Relaxed structures from a DFT study of MoF4 adsorbed on Mo/N-terminated β-Mo2N(001)

They can include metastable forms and reference structures, such as a clean host or a free molecule. Learned potentials proposed many of the starting structures, and made any amorphous part.

A slab (F4Mo73N36, net moment 0.9 μB), relaxed in rev-vdW-DF2 with the first 72 atoms held:
113
Lattice="12.0037 0 0 -3.0009 9.0027 0 0 0 27.5" pbc="T T F"
Mo 1.511 1.5 6
Mo 7.512 1.5 6
Mo -1.49 4.501 6
Mo 4.511 4.501 6
Mo 1.51 7.502 6
Mo 7.512 7.502 6
N 0.01 0 6.094
N 6.012 0 6.094
N 3.011 3.001 6.094
N 9.013 3.001 6.094
N 0.01 6.002 6.094
N 6.012 6.002 6.094
Mo 4.511 1.5 6.189
Mo 10.513 1.5 6.189
Mo 1.511 4.501 6.189
Mo 7.512 4.501 6.189
Mo -1.49 7.502 6.189
Mo 4.511 7.502 6.189
Mo 3.011 0 7.997
Mo 9.013 0 7.997
Mo 0.01 3.001 7.997
Mo 6.012 3.001 7.997
Mo 3.011 6.002 7.997
Mo 9.013 6.002 7.997
N 1.511 1.5 8.091
N 7.512 1.5 8.091
N -1.49 4.501 8.091
N 4.511 4.501 8.091
N 1.51 7.502 8.091
N 7.512 7.502 8.091
Mo 0.01 0 8.185
Mo 6.012 0 8.185
Mo 3.011 3.001 8.185
Mo 9.013 3.001 8.185
Mo 0.01 6.002 8.185
Mo 6.012 6.002 8.185
Mo 4.511 1.5 9.993
Mo 10.513 1.5 9.993
Mo 1.511 4.501 9.993
Mo 7.512 4.501 9.993
Mo -1.49 7.502 9.993
Mo 4.511 7.502 9.993
N 3.011 0 10.088
N 9.013 0 10.088
N 0.01 3.001 10.088
N 6.012 3.001 10.088
N 3.011 6.002 10.088
N 9.013 6.002 10.088
Mo 1.511 1.5 10.182
Mo 7.512 1.5 10.182
Mo -1.49 4.501 10.182
Mo 4.511 4.501 10.182
Mo 1.51 7.502 10.182
Mo 7.512 7.502 10.182
Mo 0.01 0 11.99
Mo 6.012 0 11.99
Mo 3.011 3.001 11.99
Mo 9.013 3.001 11.99
Mo 0.01 6.002 11.99
Mo 6.012 6.002 11.99
N 4.511 1.5 12.084
N 10.513 1.5 12.084
N 1.511 4.501 12.084
N 7.512 4.501 12.084
N -1.49 7.502 12.084
N 4.511 7.502 12.084
Mo 3.011 0 12.178
Mo 9.013 0 12.178
Mo 0.01 3.001 12.178
Mo 6.012 3.001 12.178
Mo 3.011 6.002 12.178
Mo 9.013 6.002 12.178
N 6.006 0.004 14.043
N 6.018 5.997 14.043
Mo 7.501 1.48 14.149
N 3 3.017 14.05
N 9.024 2.985 14.05
N 0.01 6.005 14.054
Mo 1.523 7.518 14.149
Mo 7.5 7.486 14.148
N -2.991 8.999 14.054
Mo 1.501 1.506 14.155
Mo 4.506 1.522 14.249
Mo -1.481 4.495 14.155
Mo 4.523 4.522 14.15
Mo 7.518 4.479 14.249
Mo 10.549 1.527 14.25
Mo 1.474 4.474 14.25
Mo -1.49 7.503 14.26
Mo 4.511 7.502 14.255
Mo 0.046 0.016 16.046
Mo 0.01 3.001 15.972
Mo 3.001 2.964 16.039
Mo 6.012 3.001 15.964
Mo 9.023 3.037 16.039
Mo -0.026 5.986 16.047
Mo 9.019 6.007 15.97
Mo 0.003 8.998 15.971
Mo 3.026 6.025 16.059
Mo 5.954 6.046 16.115
Mo 3.067 8.956 16.115
Mo 5.997 8.979 16.058
N 7.517 1.556 16.268
N 4.506 4.445 16.27
N 1.447 7.513 16.262
N 7.575 7.49 16.26
N 1.504 1.509 16.353
N -1.484 4.492 16.352
Mo 4.511 7.501 17.96
F 3.088 6.093 18.192
F 5.929 6.074 18.228
F 3.093 8.929 18.228
F 5.933 8.91 18.191

A slab (F4Mo73N36, net moment 0.6 μB), relaxed in rev-vdW-DF2 with the first 72 atoms held:
113
Lattice="12.0037 0 0 -3.0009 9.0027 0 0 0 27.5" pbc="T T F"
Mo 1.511 1.5 6
Mo 7.512 1.5 6
Mo -1.49 4.501 6
Mo 4.511 4.501 6
Mo 1.51 7.502 6
Mo 7.512 7.502 6
N 0.01 0 6.094
N 6.012 0 6.094
N 3.011 3.001 6.094
N 9.013 3.001 6.094
N 0.01 6.002 6.094
N 6.012 6.002 6.094
Mo 4.511 1.5 6.189
Mo 10.513 1.5 6.189
Mo 1.511 4.501 6.189
Mo 7.512 4.501 6.189
Mo -1.49 7.502 6.189
Mo 4.511 7.502 6.189
Mo 3.011 0 7.997
Mo 9.013 0 7.997
Mo 0.01 3.001 7.997
Mo 6.012 3.001 7.997
Mo 3.011 6.002 7.997
Mo 9.013 6.002 7.997
N 1.511 1.5 8.091
N 7.512 1.5 8.091
N -1.49 4.501 8.091
N 4.511 4.501 8.091
N 1.51 7.502 8.091
N 7.512 7.502 8.091
Mo 0.01 0 8.185
Mo 6.012 0 8.185
Mo 3.011 3.001 8.185
Mo 9.013 3.001 8.185
Mo 0.01 6.002 8.185
Mo 6.012 6.002 8.185
Mo 4.511 1.5 9.993
Mo 10.513 1.5 9.993
Mo 1.511 4.501 9.993
Mo 7.512 4.501 9.993
Mo -1.49 7.502 9.993
Mo 4.511 7.502 9.993
N 3.011 0 10.088
N 9.013 0 10.088
N 0.01 3.001 10.088
N 6.012 3.001 10.088
N 3.011 6.002 10.088
N 9.013 6.002 10.088
Mo 1.511 1.5 10.182
Mo 7.512 1.5 10.182
Mo -1.49 4.501 10.182
Mo 4.511 4.501 10.182
Mo 1.51 7.502 10.182
Mo 7.512 7.502 10.182
Mo 0.01 0 11.99
Mo 6.012 0 11.99
Mo 3.011 3.001 11.99
Mo 9.013 3.001 11.99
Mo 0.01 6.002 11.99
Mo 6.012 6.002 11.99
N 4.511 1.5 12.084
N 10.513 1.5 12.084
N 1.511 4.501 12.084
N 7.512 4.501 12.084
N -1.49 7.502 12.084
N 4.511 7.502 12.084
Mo 3.011 0 12.178
Mo 9.013 0 12.178
Mo 0.01 3.001 12.178
Mo 6.012 3.001 12.178
Mo 3.011 6.002 12.178
Mo 9.013 6.002 12.178
N 6.012 0.01 14.037
N 9.032 2.994 14.049
N 6.022 6.002 14.038
N 0.017 0.002 14.053
Mo 7.5 1.494 14.107
N 3.003 3.019 14.053
N 0.013 6.008 14.057
Mo 7.512 7.485 14.11
Mo 1.502 1.511 14.159
Mo 10.565 1.541 14.241
Mo -1.475 4.493 14.16
Mo 4.519 4.528 14.15
Mo 1.526 7.518 14.152
Mo 4.49 7.483 14.228
Mo 4.511 1.523 14.255
Mo 1.495 4.495 14.27
Mo 7.517 4.479 14.255
Mo -1.496 7.498 14.264
Mo 0.03 0.018 16.049
Mo 3.009 0 15.966
Mo 0.011 2.995 15.98
Mo 3.018 2.96 16.042
Mo 6.021 3.018 15.964
Mo 9.028 3.02 16.042
Mo -0.029 5.998 16.05
Mo 3.041 6.044 16.024
Mo 9.022 5.997 15.972
Mo 5.97 6.052 16.113
Mo 5.909 8.893 16.111
Mo 3.061 8.964 16.112
N 7.511 1.566 16.236
N 7.588 7.487 16.234
N 4.502 4.471 16.274
N 1.46 7.512 16.273
N 1.511 1.509 16.351
N -1.474 4.485 16.353
Mo 4.75 7.742 18.048
F 3.271 6.268 18.09
F 6.183 0.021 18.224
F 6.023 6.168 18.227
F 5.717 8.714 19.351

A slab (F4Mo73N36), relaxed in rev-vdW-DF2 with the first 72 atoms held:
113
Lattice="12.0037 0 0 -3.0009 9.0027 0 0 0 27.5" pbc="T T F"
Mo 1.511 1.5 6
Mo 7.512 1.5 6
Mo -1.49 4.501 6
Mo 4.511 4.501 6
Mo 1.51 7.502 6
Mo 7.512 7.502 6
N 0.01 0 6.094
N 6.012 0 6.094
N 3.011 3.001 6.094
N 9.013 3.001 6.094
N 0.01 6.002 6.094
N 6.012 6.002 6.094
Mo 4.511 1.5 6.189
Mo 10.513 1.5 6.189
Mo 1.511 4.501 6.189
Mo 7.512 4.501 6.189
Mo -1.49 7.502 6.189
Mo 4.511 7.502 6.189
Mo 3.011 0 7.997
Mo 9.013 0 7.997
Mo 0.01 3.001 7.997
Mo 6.012 3.001 7.997
Mo 3.011 6.002 7.997
Mo 9.013 6.002 7.997
N 1.511 1.5 8.091
N 7.512 1.5 8.091
N -1.49 4.501 8.091
N 4.511 4.501 8.091
N 1.51 7.502 8.091
N 7.512 7.502 8.091
Mo 0.01 0 8.185
Mo 6.012 0 8.185
Mo 3.011 3.001 8.185
Mo 9.013 3.001 8.185
Mo 0.01 6.002 8.185
Mo 6.012 6.002 8.185
Mo 4.511 1.5 9.993
Mo 10.513 1.5 9.993
Mo 1.511 4.501 9.993
Mo 7.512 4.501 9.993
Mo -1.49 7.502 9.993
Mo 4.511 7.502 9.993
N 3.011 0 10.088
N 9.013 0 10.088
N 0.01 3.001 10.088
N 6.012 3.001 10.088
N 3.011 6.002 10.088
N 9.013 6.002 10.088
Mo 1.511 1.5 10.182
Mo 7.512 1.5 10.182
Mo -1.49 4.501 10.182
Mo 4.511 4.501 10.182
Mo 1.51 7.502 10.182
Mo 7.512 7.502 10.182
Mo 0.01 0 11.99
Mo 6.012 0 11.99
Mo 3.011 3.001 11.99
Mo 9.013 3.001 11.99
Mo 0.01 6.002 11.99
Mo 6.012 6.002 11.99
N 4.511 1.5 12.084
N 10.513 1.5 12.084
N 1.511 4.501 12.084
N 7.512 4.501 12.084
N -1.49 7.502 12.084
N 4.511 7.502 12.084
Mo 3.011 0 12.178
Mo 9.013 0 12.178
Mo 0.01 3.001 12.178
Mo 6.012 3.001 12.178
Mo 3.011 6.002 12.178
Mo 9.013 6.002 12.178
N 3.012 3.004 14.047
N 0.008 6.015 14.049
Mo 1.507 7.52 13.955
N 0.012 0.002 14.054
Mo 1.485 1.529 14.101
Mo 7.52 1.507 14.062
N 9.027 3.017 14.054
N 6.014 5.999 14.062
N 3 8.991 14.087
Mo -1.477 4.524 14.177
Mo 4.543 4.46 14.162
Mo 7.526 7.497 14.167
Mo 4.523 1.486 14.286
Mo 10.525 1.52 14.257
Mo 1.475 4.486 14.27
Mo 7.503 4.501 14.259
Mo -1.508 7.482 14.266
Mo 4.509 7.522 14.267
Mo 3.06 5.971 15.929
Mo 6.027 8.999 15.937
Mo 0.001 2.99 15.978
Mo 3.011 3.004 16.032
Mo 6.034 3.014 15.956
Mo 9.001 2.989 16.042
Mo 5.993 6.013 16.047
Mo 8.987 6.005 15.973
N 1.465 7.33 16.04
Mo 8.984 8.971 16.044
Mo -0.136 5.921 16.093
Mo 2.993 0.049 16.154
Mo 6.003 0.098 16.186
N 7.534 1.488 16.218
N 1.461 1.525 16.266
N 4.55 4.453 16.339
N 10.422 4.435 16.37
N 7.498 7.488 16.355
Mo 1.505 8.007 17.905
F 2.829 6.363 18.03
F 0.202 6.328 18.137
F 3.087 0.381 18.326
F 5.91 0.394 18.327
